Relaxed structures from a DFT study of an adlayer of NH on Al/Sc-terminated Al3Sc(111)

They can include metastable forms and reference structures, such as a clean host or a free molecule. Learned potentials proposed many of the starting structures, and made any amorphous part.

A slab (Al48H4N4Sc16), relaxed in rev-vdW-DF2 with the first 32 atoms held:
72
Lattice="11.5808 0 0 -5.7904 10.0292 0 0 0 22.5" pbc="T T F"
Sc 0 0 6
Al 2.895 0 6
Sc 5.79 0 6
Al 8.686 0 6
Al -1.448 2.507 6
Al 1.448 2.507 6
Al 4.343 2.507 6
Al 7.238 2.507 6
Sc -2.895 5.015 6
Al 0 5.015 6
Sc 2.895 5.015 6
Al 5.79 5.015 6
Al -4.343 7.522 6
Al -1.448 7.522 6
Al 1.448 7.522 6
Al 4.343 7.522 6
Al 1.448 0.836 8.364
Al 4.343 0.836 8.364
Al 7.238 0.836 8.364
Al 10.133 0.836 8.364
Sc 0 3.343 8.364
Al 2.895 3.343 8.364
Sc 5.79 3.343 8.364
Al 8.686 3.343 8.364
Al -1.448 5.85 8.364
Al 1.448 5.85 8.364
Al 4.343 5.85 8.364
Al 7.238 5.85 8.364
Sc -2.895 8.358 8.364
Al 0 8.358 8.364
Sc 2.895 8.358 8.364
Al 5.79 8.358 8.364
Al -0.011 1.698 10.738
Sc 8.702 1.662 10.664
Al 1.419 4.175 10.738
Al 4.349 4.175 10.733
Sc 0.017 6.677 10.664
Al 2.884 6.713 10.738
Al -4.336 9.19 10.733
Al 1.483 9.174 10.75
Al 4.314 9.19 10.738
Sc 2.894 1.672 10.816
Al 5.798 1.694 10.813
Al -1.413 4.159 10.75
Al 7.222 4.161 10.813
Al -2.888 6.709 10.813
Sc 5.789 6.687 10.816
Al -1.464 9.176 10.813
Al 1.309 2.588 13.04
Al 4.204 7.603 13.04
Al 7.381 2.425 13.116
Sc -2.851 4.989 13.146
Sc 2.909 5.007 13.083
Al -1.304 7.439 13.116
Sc -5.777 10.022 13.083
Sc 0.044 10.004 13.145
Al -1.423 2.497 13.243
Al 0.021 4.999 13.243
Al 1.472 7.512 13.243
Al 2.916 10.014 13.243
Al 4.387 2.462 13.333
Al 5.852 5 13.333
Al -4.299 7.476 13.333
Al -2.833 10.015 13.333
N 4.28 0.873 14.342
N 4.456 4.114 14.254
N 7.175 5.887 14.342
N -4.229 9.128 14.254
H 4.489 4.095 15.28
H -4.197 9.11 15.28
H 4.352 0.83 15.364
H 7.245 5.846 15.364

A slab (Al48H4N4Sc16), relaxed in rev-vdW-DF2 with the first 32 atoms held:
72
Lattice="11.5808 0 0 -5.7904 10.0292 0 0 0 22.5" pbc="T T F"
Sc 0 0 6
Al 2.895 0 6
Sc 5.79 0 6
Al 8.686 0 6
Al -1.448 2.507 6
Al 1.448 2.507 6
Al 4.343 2.507 6
Al 7.238 2.507 6
Sc -2.895 5.015 6
Al 0 5.015 6
Sc 2.895 5.015 6
Al 5.79 5.015 6
Al -4.343 7.522 6
Al -1.448 7.522 6
Al 1.448 7.522 6
Al 4.343 7.522 6
Al 1.448 0.836 8.364
Al 4.343 0.836 8.364
Al 7.238 0.836 8.364
Al 10.133 0.836 8.364
Sc 0 3.343 8.364
Al 2.895 3.343 8.364
Sc 5.79 3.343 8.364
Al 8.686 3.343 8.364
Al -1.448 5.85 8.364
Al 1.448 5.85 8.364
Al 4.343 5.85 8.364
Al 7.238 5.85 8.364
Sc -2.895 8.358 8.364
Al 0 8.358 8.364
Sc 2.895 8.358 8.364
Al 5.79 8.358 8.364
Sc 8.682 1.674 10.679
Al -1.437 4.186 10.709
Al 1.426 4.156 10.739
Al 4.358 4.17 10.698
Sc 0.04 6.663 10.706
Al 2.904 6.717 10.739
Al -4.366 9.207 10.704
Al 1.447 9.181 10.709
Al -0.031 1.703 10.802
Sc 2.896 1.655 10.767
Al 5.777 1.693 10.794
Al 7.213 4.18 10.795
Al -2.877 6.725 10.829
Sc 5.805 6.694 10.767
Al -1.472 9.159 10.829
Al 4.3 9.205 10.802
Al 7.283 2.481 13.029
Sc 2.917 5.002 12.999
Al 1.461 2.601 13.052
Sc -2.861 4.983 13.138
Al 4.269 7.463 13.052
Sc 0.044 10.015 13.138
Al -1.281 7.425 13.182
Sc -5.763 10.013 13.229
Al 2.989 0.019 13.294
Al -1.442 2.547 13.267
Al 4.41 2.579 13.332
Al 0.035 4.94 13.268
Al 5.762 4.921 13.333
Al 7.27 7.431 13.294
Al 1.53 7.529 13.268
Al 2.863 10.005 13.266
N -4.138 9.076 14.227
N 4.303 0.935 14.299
N 10.031 0.894 14.261
N 7.132 5.836 14.299
H -4.029 9.012 15.245
H 4.341 0.894 15.323
H 9.97 0.928 15.283
H 7.186 5.824 15.323

A slab (Al48H4N4Sc16), relaxed in rev-vdW-DF2 with the first 32 atoms held:
72
Lattice="11.5808 0 0 -5.7904 10.0292 0 0 0 22.5" pbc="T T F"
Sc 0 0 6
Al 2.895 0 6
Sc 5.79 0 6
Al 8.686 0 6
Al -1.448 2.507 6
Al 1.448 2.507 6
Al 4.343 2.507 6
Al 7.238 2.507 6
Sc -2.895 5.015 6
Al 0 5.015 6
Sc 2.895 5.015 6
Al 5.79 5.015 6
Al -4.343 7.522 6
Al -1.448 7.522 6
Al 1.448 7.522 6
Al 4.343 7.522 6
Al 1.448 0.836 8.364
Al 4.343 0.836 8.364
Al 7.238 0.836 8.364
Al 10.133 0.836 8.364
Sc 0 3.343 8.364
Al 2.895 3.343 8.364
Sc 5.79 3.343 8.364
Al 8.686 3.343 8.364
Al -1.448 5.85 8.364
Al 1.448 5.85 8.364
Al 4.343 5.85 8.364
Al 7.238 5.85 8.364
Sc -2.895 8.358 8.364
Al 0 8.358 8.364
Sc 2.895 8.358 8.364
Al 5.79 8.358 8.364
Al -0.015 1.714 10.739
Sc 8.689 1.681 10.663
Al -1.432 4.17 10.746
Al 1.424 4.151 10.725
Al 4.325 4.169 10.686
Sc 0.049 6.672 10.701
Al 2.896 6.735 10.744
Al -4.36 9.181 10.729
Al 1.48 9.199 10.741
Al 4.305 9.216 10.725
Sc 2.877 1.639 10.798
Al 5.77 1.712 10.817
Al 7.218 4.178 10.804
Al -2.892 6.724 10.838
Sc 5.768 6.696 10.827
Al -1.456 9.158 10.83
Sc 0.032 -0.001 13.088
Sc 5.82 0.014 13.147
Al 7.342 2.453 13.112
Al 1.376 2.587 13.12
Al -0.036 4.929 13.113
Sc 2.877 5.04 13.065
Al 4.285 7.604 13.111
Al 8.71 0.045 13.199
Al -1.422 2.5 13.243
Sc 8.689 4.991 13.151
Al -1.302 7.429 13.189
Al 1.421 7.605 13.236
Al 5.815 4.815 13.259
Al -2.833 10.028 13.329
Al 4.332 2.57 13.365
Al 7.161 7.439 13.362
N 2.903 6.81 14.192
N 4.28 0.925 14.326
N 7.057 5.817 14.319
N -4.199 9.101 14.25
H 2.924 6.982 15.203
H 4.326 0.891 15.35
H 7.137 5.729 15.339
H -4.154 9.089 15.276

A slab (Al48H4N4Sc16), relaxed in rev-vdW-DF2 with the first 32 atoms held:
72
Lattice="11.5808 0 0 -5.7904 10.0292 0 0 0 22.5" pbc="T T F"
Sc 0 0 6
Al 2.895 0 6
Sc 5.79 0 6
Al 8.686 0 6
Al -1.448 2.507 6
Al 1.448 2.507 6
Al 4.343 2.507 6
Al 7.238 2.507 6
Sc -2.895 5.015 6
Al 0 5.015 6
Sc 2.895 5.015 6
Al 5.79 5.015 6
Al -4.343 7.522 6
Al -1.448 7.522 6
Al 1.448 7.522 6
Al 4.343 7.522 6
Al 1.448 0.836 8.364
Al 4.343 0.836 8.364
Al 7.238 0.836 8.364
Al 10.133 0.836 8.364
Sc 0 3.343 8.364
Al 2.895 3.343 8.364
Sc 5.79 3.343 8.364
Al 8.686 3.343 8.364
Al -1.448 5.85 8.364
Al 1.448 5.85 8.364
Al 4.343 5.85 8.364
Al 7.238 5.85 8.364
Sc -2.895 8.358 8.364
Al 0 8.358 8.364
Sc 2.895 8.358 8.364
Al 5.79 8.358 8.364
Sc 8.701 1.663 10.671
Al -1.437 4.185 10.709
Al 1.423 4.173 10.742
Al 4.357 4.171 10.709
Sc 0.019 6.675 10.72
Al 2.888 6.711 10.742
Al -4.357 9.201 10.706
Al 1.448 9.181 10.709
Al -0.016 1.704 10.79
Sc 2.91 1.68 10.767
Al 5.795 1.694 10.794
Al 7.221 4.164 10.794
Al -2.895 6.719 10.823
Sc 5.79 6.669 10.767
Al -1.476 9.176 10.823
Al 4.307 9.191 10.79
Al 1.416 2.535 13.039
Al 7.319 2.46 13.024
Al 4.303 7.535 13.039
Sc -2.852 4.998 13.136
Sc 2.943 4.987 13.077
Sc -5.782 10.025 13.133
Sc 0.036 10 13.136
Al -1.327 7.452 13.172
Al 4.377 2.442 13.315
Al -1.438 2.536 13.273
Al 0.032 4.946 13.282
Al 5.864 5.018 13.315
Al 1.524 7.528 13.282
Al -4.26 7.575 13.337
Al -2.9 9.93 13.337
Al 2.875 10.007 13.273
N 4.49 4.094 14.242
N 4.244 0.832 14.302
N 10.048 0.885 14.261
N 7.192 5.938 14.302
H 4.301 0.8 15.325
H 10.037 0.891 15.286
H 4.529 4.071 15.267
H 7.247 5.905 15.325

A slab (Al48H6N6Sc16), relaxed in rev-vdW-DF2 with the first 32 atoms held:
76
Lattice="11.5808 0 0 -5.7904 10.0292 0 0 0 22.5" pbc="T T F"
Sc 0 0 6
Al 2.895 0 6
Sc 5.79 0 6
Al 8.686 0 6
Al -1.448 2.507 6
Al 1.448 2.507 6
Al 4.343 2.507 6
Al 7.238 2.507 6
Sc -2.895 5.015 6
Al 0 5.015 6
Sc 2.895 5.015 6
Al 5.79 5.015 6
Al -4.343 7.522 6
Al -1.448 7.522 6
Al 1.448 7.522 6
Al 4.343 7.522 6
Al 1.448 0.836 8.364
Al 4.343 0.836 8.364
Al 7.238 0.836 8.364
Al 10.133 0.836 8.364
Sc 0 3.343 8.364
Al 2.895 3.343 8.364
Sc 5.79 3.343 8.364
Al 8.686 3.343 8.364
Al -1.448 5.85 8.364
Al 1.448 5.85 8.364
Al 4.343 5.85 8.364
Al 7.238 5.85 8.364
Sc -2.895 8.358 8.364
Al 0 8.358 8.364
Sc 2.895 8.358 8.364
Al 5.79 8.358 8.364
Sc 8.713 1.692 10.713
Al -1.427 4.184 10.699
Al 1.439 4.151 10.721
Al 4.371 4.161 10.722
Sc 0.015 6.655 10.721
Al 2.884 6.704 10.737
Al -4.355 9.201 10.726
Al 1.458 9.176 10.709
Al -0.001 1.7 10.79
Sc 2.927 1.656 10.767
Al 5.802 1.687 10.779
Al 7.225 4.184 10.781
Al -2.9 6.709 10.79
Sc 5.785 6.684 10.79
Al -1.464 9.168 10.797
Al 4.305 9.212 10.796
Al 1.451 2.541 12.979
Al 7.265 2.459 12.982
Al -1.352 7.521 13.034
Al 4.239 7.534 13.003
Sc 2.946 4.989 13.076
Sc 0.034 10.013 13.127
Sc -2.808 4.989 13.217
Al 0.162 5.029 13.246
Sc 5.791 10.009 13.233
Al 10.147 2.449 13.263
Al 4.412 2.464 13.336
Al 5.86 4.98 13.325
Al -4.281 7.472 13.305
Al 1.495 7.515 13.302
Al -2.818 10.016 13.313
Al 2.836 9.98 13.311
N -1.212 4.092 14.225
N 4.276 0.874 14.337
N 9.988 0.866 14.304
N 4.468 4.114 14.27
N 7.173 5.895 14.324
N -4.189 9.104 14.264
H -1.037 3.988 15.229
H 9.983 0.889 15.328
H 4.499 4.097 15.295
H 7.229 5.873 15.347
H -4.085 9.046 15.283
H 4.367 0.808 15.355

A slab (Al48H6N6Sc16), relaxed in rev-vdW-DF2 with the first 32 atoms held:
76
Lattice="11.5808 0 0 -5.7904 10.0292 0 0 0 22.5" pbc="T T F"
Sc 0 0 6
Al 2.895 0 6
Sc 5.79 0 6
Al 8.686 0 6
Al -1.448 2.507 6
Al 1.448 2.507 6
Al 4.343 2.507 6
Al 7.238 2.507 6
Sc -2.895 5.015 6
Al 0 5.015 6
Sc 2.895 5.015 6
Al 5.79 5.015 6
Al -4.343 7.522 6
Al -1.448 7.522 6
Al 1.448 7.522 6
Al 4.343 7.522 6
Al 1.448 0.836 8.364
Al 4.343 0.836 8.364
Al 7.238 0.836 8.364
Al 10.133 0.836 8.364
Sc 0 3.343 8.364
Al 2.895 3.343 8.364
Sc 5.79 3.343 8.364
Al 8.686 3.343 8.364
Al -1.448 5.85 8.364
Al 1.448 5.85 8.364
Al 4.343 5.85 8.364
Al 7.238 5.85 8.364
Sc -2.895 8.358 8.364
Al 0 8.358 8.364
Sc 2.895 8.358 8.364
Al 5.79 8.358 8.364
Sc 8.7 1.663 10.701
Al -1.447 4.179 10.672
Al 4.343 4.179 10.723
Sc 0.014 6.678 10.701
Al -4.342 9.193 10.724
Al 1.448 9.193 10.672
Al -0.014 1.693 10.787
Sc 2.917 1.659 10.771
Al 5.795 1.697 10.79
Al 1.423 4.18 10.788
Al 7.218 4.162 10.79
Al -2.891 6.712 10.79
Al 2.882 6.707 10.788
Sc 5.812 6.674 10.771
Al -1.467 9.177 10.789
Al 4.317 9.195 10.787
Al 1.403 2.533 12.969
Al 7.332 2.454 13.036
Al -1.353 7.468 13.037
Al 4.299 7.548 12.969
Sc -2.838 4.982 13.108
Sc 0.057 9.996 13.108
Sc 2.911 5.006 13.215
Sc -5.776 10.021 13.214
Al 4.428 2.449 13.307
Al -1.404 2.554 13.307
Al -0.018 4.953 13.309
Al 5.886 4.965 13.308
Al -4.258 7.464 13.306
Al 1.492 7.568 13.308
Al -2.801 9.982 13.306
Al 2.876 9.969 13.306
N 4.296 0.862 14.309
N 10.021 0.9 14.278
N 4.499 4.088 14.261
N 1.338 5.914 14.28
N 7.192 5.877 14.309
N -4.187 9.103 14.259
H 4.401 0.8 15.327
H 10.008 0.908 15.303
H 4.582 4.039 15.282
H 7.298 5.818 15.327
H 1.326 5.921 15.305
H -4.101 9.053 15.28

A slab (Al48H6N6Sc16), relaxed in rev-vdW-DF2 with the first 32 atoms held:
76
Lattice="11.5808 0 0 -5.7904 10.0292 0 0 0 22.5" pbc="T T F"
Sc 0 0 6
Al 2.895 0 6
Sc 5.79 0 6
Al 8.686 0 6
Al -1.448 2.507 6
Al 1.448 2.507 6
Al 4.343 2.507 6
Al 7.238 2.507 6
Sc -2.895 5.015 6
Al 0 5.015 6
Sc 2.895 5.015 6
Al 5.79 5.015 6
Al -4.343 7.522 6
Al -1.448 7.522 6
Al 1.448 7.522 6
Al 4.343 7.522 6
Al 1.448 0.836 8.364
Al 4.343 0.836 8.364
Al 7.238 0.836 8.364
Al 10.133 0.836 8.364
Sc 0 3.343 8.364
Al 2.895 3.343 8.364
Sc 5.79 3.343 8.364
Al 8.686 3.343 8.364
Al -1.448 5.85 8.364
Al 1.448 5.85 8.364
Al 4.343 5.85 8.364
Al 7.238 5.85 8.364
Sc -2.895 8.358 8.364
Al 0 8.358 8.364
Sc 2.895 8.358 8.364
Al 5.79 8.358 8.364
Sc 2.931 1.65 10.729
Al 5.807 1.694 10.735
Sc 8.701 1.675 10.743
Al -1.466 4.189 10.695
Al 4.346 4.156 10.725
Sc 0.005 6.671 10.742
Al -4.322 9.201 10.725
Al -1.459 9.168 10.736
Al 1.477 9.176 10.685
Al 0.003 1.7 10.797
Al 1.425 4.163 10.797
Al 7.203 4.175 10.806
Al -2.909 6.719 10.806
Al 2.879 6.695 10.787
Sc 5.801 6.68 10.764
Al 4.327 9.203 10.787
Al 7.235 2.408 13.038
Al 1.467 2.498 12.98
Al 4.312 7.542 12.968
Al -1.362 7.577 13.038
Sc 0.065 9.993 12.994
Sc -2.838 4.983 13.234
Sc 2.938 4.986 13.233
Sc -5.743 10.009 13.232
Al 4.445 2.364 13.271
Al 10.148 2.427 13.278
Al 0.079 5.043 13.278
Al 5.856 4.983 13.288
Al -4.282 7.483 13.288
Al 1.511 7.596 13.338
Al 2.864 9.939 13.34
Al -2.717 10.015 13.274
N 4.513 4.024 14.241
N -1.237 4.059 14.24
N -4.122 9.127 14.241
N 10.012 0.845 14.311
N 7.151 5.903 14.317
N 1.381 5.954 14.31
H 10.037 0.86 15.335
H 4.652 3.942 15.253
H -1.093 3.976 15.252
H 1.376 5.927 15.334
H 7.172 5.889 15.341
H -3.985 9.047 15.254

A slab (Al48H6N6Sc16), relaxed in rev-vdW-DF2 with the first 32 atoms held:
76
Lattice="11.5808 0 0 -5.7904 10.0292 0 0 0 22.5" pbc="T T F"
Sc 0 0 6
Al 2.895 0 6
Sc 5.79 0 6
Al 8.686 0 6
Al -1.448 2.507 6
Al 1.448 2.507 6
Al 4.343 2.507 6
Al 7.238 2.507 6
Sc -2.895 5.015 6
Al 0 5.015 6
Sc 2.895 5.015 6
Al 5.79 5.015 6
Al -4.343 7.522 6
Al -1.448 7.522 6
Al 1.448 7.522 6
Al 4.343 7.522 6
Al 1.448 0.836 8.364
Al 4.343 0.836 8.364
Al 7.238 0.836 8.364
Al 10.133 0.836 8.364
Sc 0 3.343 8.364
Al 2.895 3.343 8.364
Sc 5.79 3.343 8.364
Al 8.686 3.343 8.364
Al -1.448 5.85 8.364
Al 1.448 5.85 8.364
Al 4.343 5.85 8.364
Al 7.238 5.85 8.364
Sc -2.895 8.358 8.364
Al 0 8.358 8.364
Sc 2.895 8.358 8.364
Al 5.79 8.358 8.364
Al -0.009 1.728 10.746
Sc 8.718 1.677 10.68
Al -1.424 4.189 10.713
Al 1.426 4.181 10.705
Al 4.317 4.151 10.726
Sc 0.033 6.691 10.68
Al 2.886 6.744 10.746
Al -4.368 9.166 10.727
Al 1.471 9.204 10.714
Al 4.322 9.196 10.705
Al 5.777 1.714 10.823
Al 7.231 4.155 10.803
Al -2.908 6.729 10.822
Al -1.455 9.17 10.803
Sc 2.864 1.64 10.852
Sc 5.759 6.655 10.852
Sc 5.79 0.001 13.133
Sc 11.558 0.016 13.138
Al 1.343 2.607 13.102
Sc -2.895 5.016 13.133
Al -0.06 4.999 13.065
Sc 2.872 5.03 13.136
Al 4.238 7.622 13.103
Al 2.835 10.013 13.064
Al 7.393 2.419 13.167
Al 10.076 2.601 13.199
Al -1.294 7.434 13.166
Al 1.39 7.616 13.201
Al 4.169 2.402 13.375
Al 5.89 4.806 13.353
Al 7.065 7.417 13.375
Al -2.797 9.821 13.353
N -0.044 1.833 14.184
N 2.852 6.847 14.184
N 4.433 4.047 14.255
N -4.252 9.062 14.256
N 4.222 0.819 14.373
N 7.118 5.835 14.372
H -0.035 2.003 15.194
H 2.861 7.013 15.195
H 4.436 4.048 15.281
H -4.249 9.062 15.282
H 4.337 0.751 15.389
H 7.234 5.766 15.389

A slab (Al48H8N8Sc16), relaxed in rev-vdW-DF2 with the first 32 atoms held:
80
Lattice="11.5808 0 0 -5.7904 10.0292 0 0 0 22.5" pbc="T T F"
Sc 0 0 6
Al 2.895 0 6
Sc 5.79 0 6
Al 8.686 0 6
Al -1.448 2.507 6
Al 1.448 2.507 6
Al 4.343 2.507 6
Al 7.238 2.507 6
Sc -2.895 5.015 6
Al 0 5.015 6
Sc 2.895 5.015 6
Al 5.79 5.015 6
Al -4.343 7.522 6
Al -1.448 7.522 6
Al 1.448 7.522 6
Al 4.343 7.522 6
Al 1.448 0.836 8.364
Al 4.343 0.836 8.364
Al 7.238 0.836 8.364
Al 10.133 0.836 8.364
Sc 0 3.343 8.364
Al 2.895 3.343 8.364
Sc 5.79 3.343 8.364
Al 8.686 3.343 8.364
Al -1.448 5.85 8.364
Al 1.448 5.85 8.364
Al 4.343 5.85 8.364
Al 7.238 5.85 8.364
Sc -2.895 8.358 8.364
Al 0 8.358 8.364
Sc 2.895 8.358 8.364
Al 5.79 8.358 8.364
Al -1.436 4.172 10.713
Al 4.354 4.172 10.713
Al -4.331 9.187 10.713
Al 1.459 9.187 10.713
Al 0.001 1.689 10.773
Sc 2.919 1.658 10.751
Al 5.791 1.689 10.773
Sc 8.709 1.658 10.751
Al 1.432 4.169 10.773
Al 7.223 4.169 10.773
Al -2.895 6.704 10.773
Sc 0.023 6.672 10.751
Al 2.896 6.704 10.773
Sc 5.814 6.672 10.751
Al -1.463 9.183 10.773
Al 4.327 9.183 10.773
Al 1.45 2.505 12.952
Al 7.241 2.505 12.952
Al -1.445 7.519 12.952
Al 4.346 7.52 12.952
Sc -2.859 4.993 13.215
Sc 2.932 4.993 13.215
Sc -5.754 10.007 13.215
Sc 0.036 10.007 13.215
Al -1.397 2.46 13.29
Al 4.393 2.46 13.29
Al 0.065 4.993 13.289
Al 5.856 4.992 13.289
Al -4.293 7.475 13.29
Al 1.498 7.475 13.29
Al -2.83 10.007 13.288
Al 2.96 10.007 13.289
N 4.247 0.889 14.322
N 10.038 0.889 14.322
N -1.291 4.088 14.265
N 4.499 4.087 14.265
N 1.353 5.904 14.322
N 7.143 5.904 14.322
N -4.186 9.102 14.265
N 1.604 9.102 14.265
H 4.303 0.855 15.344
H 10.095 0.855 15.344
H -1.175 4.021 15.281
H 4.615 4.021 15.281
H 1.409 5.87 15.344
H 7.198 5.869 15.344
H -4.071 9.035 15.281
H 1.72 9.036 15.281

A slab (Al48H8N8Sc16), relaxed in rev-vdW-DF2 with the first 32 atoms held:
80
Lattice="11.5808 0 0 -5.7904 10.0292 0 0 0 22.5" pbc="T T F"
Sc 0 0 6
Al 2.895 0 6
Sc 5.79 0 6
Al 8.686 0 6
Al -1.448 2.507 6
Al 1.448 2.507 6
Al 4.343 2.507 6
Al 7.238 2.507 6
Sc -2.895 5.015 6
Al 0 5.015 6
Sc 2.895 5.015 6
Al 5.79 5.015 6
Al -4.343 7.522 6
Al -1.448 7.522 6
Al 1.448 7.522 6
Al 4.343 7.522 6
Al 1.448 0.836 8.364
Al 4.343 0.836 8.364
Al 7.238 0.836 8.364
Al 10.133 0.836 8.364
Sc 0 3.343 8.364
Al 2.895 3.343 8.364
Sc 5.79 3.343 8.364
Al 8.686 3.343 8.364
Al -1.448 5.85 8.364
Al 1.448 5.85 8.364
Al 4.343 5.85 8.364
Al 7.238 5.85 8.364
Sc -2.895 8.358 8.364
Al 0 8.358 8.364
Sc 2.895 8.358 8.364
Al 5.79 8.358 8.364
Sc 8.702 1.678 10.733
Al 1.442 4.148 10.705
Al -1.407 4.188 10.731
Al 4.365 4.152 10.698
Al 2.908 6.716 10.726
Al -4.362 9.179 10.73
Al 1.465 9.184 10.711
Sc 2.905 1.644 10.762
Al -0.011 1.694 10.767
Al 5.782 1.69 10.76
Al 7.233 4.184 10.759
Al -2.896 6.708 10.781
Sc 0.059 6.681 10.794
Sc 5.79 6.668 10.792
Al -1.467 9.162 10.774
Al 4.3 9.21 10.786
Al 7.236 2.52 12.928
Al 1.432 2.528 12.962
Al -1.473 7.523 12.999
Al 4.392 7.52 12.984
Sc 2.932 4.977 13.103
Sc 0.023 0.002 13.226
Al 8.703 0.085 13.237
Sc -2.855 5 13.217
Al 0.113 4.985 13.216
Sc 0.003 10.017 13.185
Al 4.346 2.442 13.284
Al -1.391 2.489 13.28
Al 5.879 4.926 13.307
Al 1.481 7.45 13.348
Al 7.242 7.468 13.327
Al -2.856 9.987 13.305
N 4.486 4.057 14.231
N 3.107 6.813 14.159
N 1.582 9.171 14.22
N 4.225 0.875 14.322
N 10.018 0.908 14.318
N -1.261 4.126 14.251
N 7.121 5.895 14.35
N -4.218 9.107 14.295
H 3.182 6.926 15.175
H 1.73 9.141 15.234
H 4.299 0.846 15.343
H 10.019 0.907 15.342
H -1.107 4.05 15.261
H 4.492 4.036 15.256
H -4.089 9.045 15.309
H 7.247 5.824 15.364

A slab (Al48H10N10Sc16), relaxed in rev-vdW-DF2 with the first 32 atoms held:
84
Lattice="11.5808 0 0 -5.7904 10.0292 0 0 0 22.5" pbc="T T F"
Sc 0 0 6
Al 2.895 0 6
Sc 5.79 0 6
Al 8.686 0 6
Al -1.448 2.507 6
Al 1.448 2.507 6
Al 4.343 2.507 6
Al 7.238 2.507 6
Sc -2.895 5.015 6
Al 0 5.015 6
Sc 2.895 5.015 6
Al 5.79 5.015 6
Al -4.343 7.522 6
Al -1.448 7.522 6
Al 1.448 7.522 6
Al 4.343 7.522 6
Al 1.448 0.836 8.364
Al 4.343 0.836 8.364
Al 7.238 0.836 8.364
Al 10.133 0.836 8.364
Sc 0 3.343 8.364
Al 2.895 3.343 8.364
Sc 5.79 3.343 8.364
Al 8.686 3.343 8.364
Al -1.448 5.85 8.364
Al 1.448 5.85 8.364
Al 4.343 5.85 8.364
Al 7.238 5.85 8.364
Sc -2.895 8.358 8.364
Al 0 8.358 8.364
Sc 2.895 8.358 8.364
Al 5.79 8.358 8.364
Al -0.044 1.667 10.736
Al 5.764 1.667 10.728
Al 1.43 4.219 10.736
Al 4.353 4.165 10.679
Al 2.898 6.706 10.697
Sc 5.817 6.671 10.705
Al -4.326 9.191 10.679
Al -1.456 9.218 10.728
Al 1.441 9.197 10.709
Al 4.327 9.181 10.697
Sc 8.696 1.645 10.778
Sc 2.874 1.684 10.843
Al 7.217 4.144 10.823
Al -1.418 4.162 10.828
Al -2.875 6.722 10.823
Sc 0.029 6.691 10.778
Al 1.355 2.561 12.913
Al 4.333 7.527 12.866
Al 7.236 2.486 13.025
Al -1.43 7.534 13.025
Sc 2.97 5.057 13.097
Sc 5.792 9.943 13.097
Sc 8.625 5.05 13.23
Al 5.758 5.089 13.209
Al 1.517 7.512 13.224
Al 7.157 7.513 13.209
Sc 0.013 10.022 13.203
Al 2.939 9.974 13.224
Al 4.424 2.482 13.326
Al -2.833 9.972 13.326
Al 10.002 2.414 13.583
Al 0.015 5.174 13.584
N 0.039 3.32 14.107
N 4.482 4.128 14.244
N -4.229 9.098 14.244
N 10.079 0.697 14.329
N 8.466 3.229 14.3
N 1.541 5.968 14.33
N 7.024 5.974 14.274
N -1.459 6.098 14.3
N 1.575 9.12 14.253
N 4.209 0.913 14.35
H 0.251 3.198 15.109
H 10.087 0.52 15.339
H 8.287 3.28 15.309
H 4.57 4.176 15.264
H 7.098 5.931 15.294
H 1.698 6.049 15.339
H -1.592 6.227 15.309
H -4.226 8.999 15.263
H 1.737 9.026 15.26
H 4.324 0.847 15.366

A slab (Al48H10N10Sc16), relaxed in rev-vdW-DF2 with the first 32 atoms held:
84
Lattice="11.5808 0 0 -5.7904 10.0292 0 0 0 22.5" pbc="T T F"
Sc 0 0 6
Al 2.895 0 6
Sc 5.79 0 6
Al 8.686 0 6
Al -1.448 2.507 6
Al 1.448 2.507 6
Al 4.343 2.507 6
Al 7.238 2.507 6
Sc -2.895 5.015 6
Al 0 5.015 6
Sc 2.895 5.015 6
Al 5.79 5.015 6
Al -4.343 7.522 6
Al -1.448 7.522 6
Al 1.448 7.522 6
Al 4.343 7.522 6
Al 1.448 0.836 8.364
Al 4.343 0.836 8.364
Al 7.238 0.836 8.364
Al 10.133 0.836 8.364
Sc 0 3.343 8.364
Al 2.895 3.343 8.364
Sc 5.79 3.343 8.364
Al 8.686 3.343 8.364
Al -1.448 5.85 8.364
Al 1.448 5.85 8.364
Al 4.343 5.85 8.364
Al 7.238 5.85 8.364
Sc -2.895 8.358 8.364
Al 0 8.358 8.364
Sc 2.895 8.358 8.364
Al 5.79 8.358 8.364
Al 0.016 1.698 10.639
Al 1.432 4.151 10.639
Sc 2.901 1.668 10.725
Al -1.407 4.155 10.678
Al 4.365 4.179 10.692
Al 7.21 4.193 10.699
Al -2.921 6.703 10.699
Al 2.882 6.709 10.706
Al -4.332 9.173 10.693
Al 4.316 9.194 10.706
Sc 8.698 1.69 10.786
Sc -0.01 6.665 10.786
Al 5.787 1.722 10.895
Al -1.492 9.171 10.894
Al 1.488 9.17 10.916
Sc 5.755 6.706 11.003
Al 1.392 2.539 12.912
Al -1.316 2.506 13.005
Al 0.067 4.9 13.006
Sc -0.004 0.057 13.054
Sc -2.829 4.976 13.118
Sc 2.843 4.989 13.054
Al 2.865 0.123 13.22
Al 4.218 2.47 13.221
Al 7.277 2.469 13.177
Al -1.396 7.507 13.176
Sc 5.79 -0.001 13.293
Al 8.731 0.191 13.277
Al 5.757 4.946 13.27
Al 1.304 7.385 13.278
Al -4.301 7.584 13.271
Al 4.232 7.585 13.271
N -1.239 4.058 14.12
N 4.34 4.075 14.198
N 7.174 4.062 14.161
N -2.826 6.799 14.161
N 2.807 6.764 14.214
N -4.255 9.246 14.199
N 4.231 9.23 14.213
N 4.162 0.939 14.32
N 7.389 0.968 14.336
N -0.041 8.159 14.336
H -1.052 3.949 15.12
H 4.369 4.006 15.221
H 7.153 3.979 15.183
H 2.788 6.814 15.238
H -2.763 6.857 15.183
H 4.176 9.222 15.237
H -4.18 9.257 15.221
H 4.127 0.958 15.343
H 7.365 1.012 15.359
H -0.092 8.158 15.359
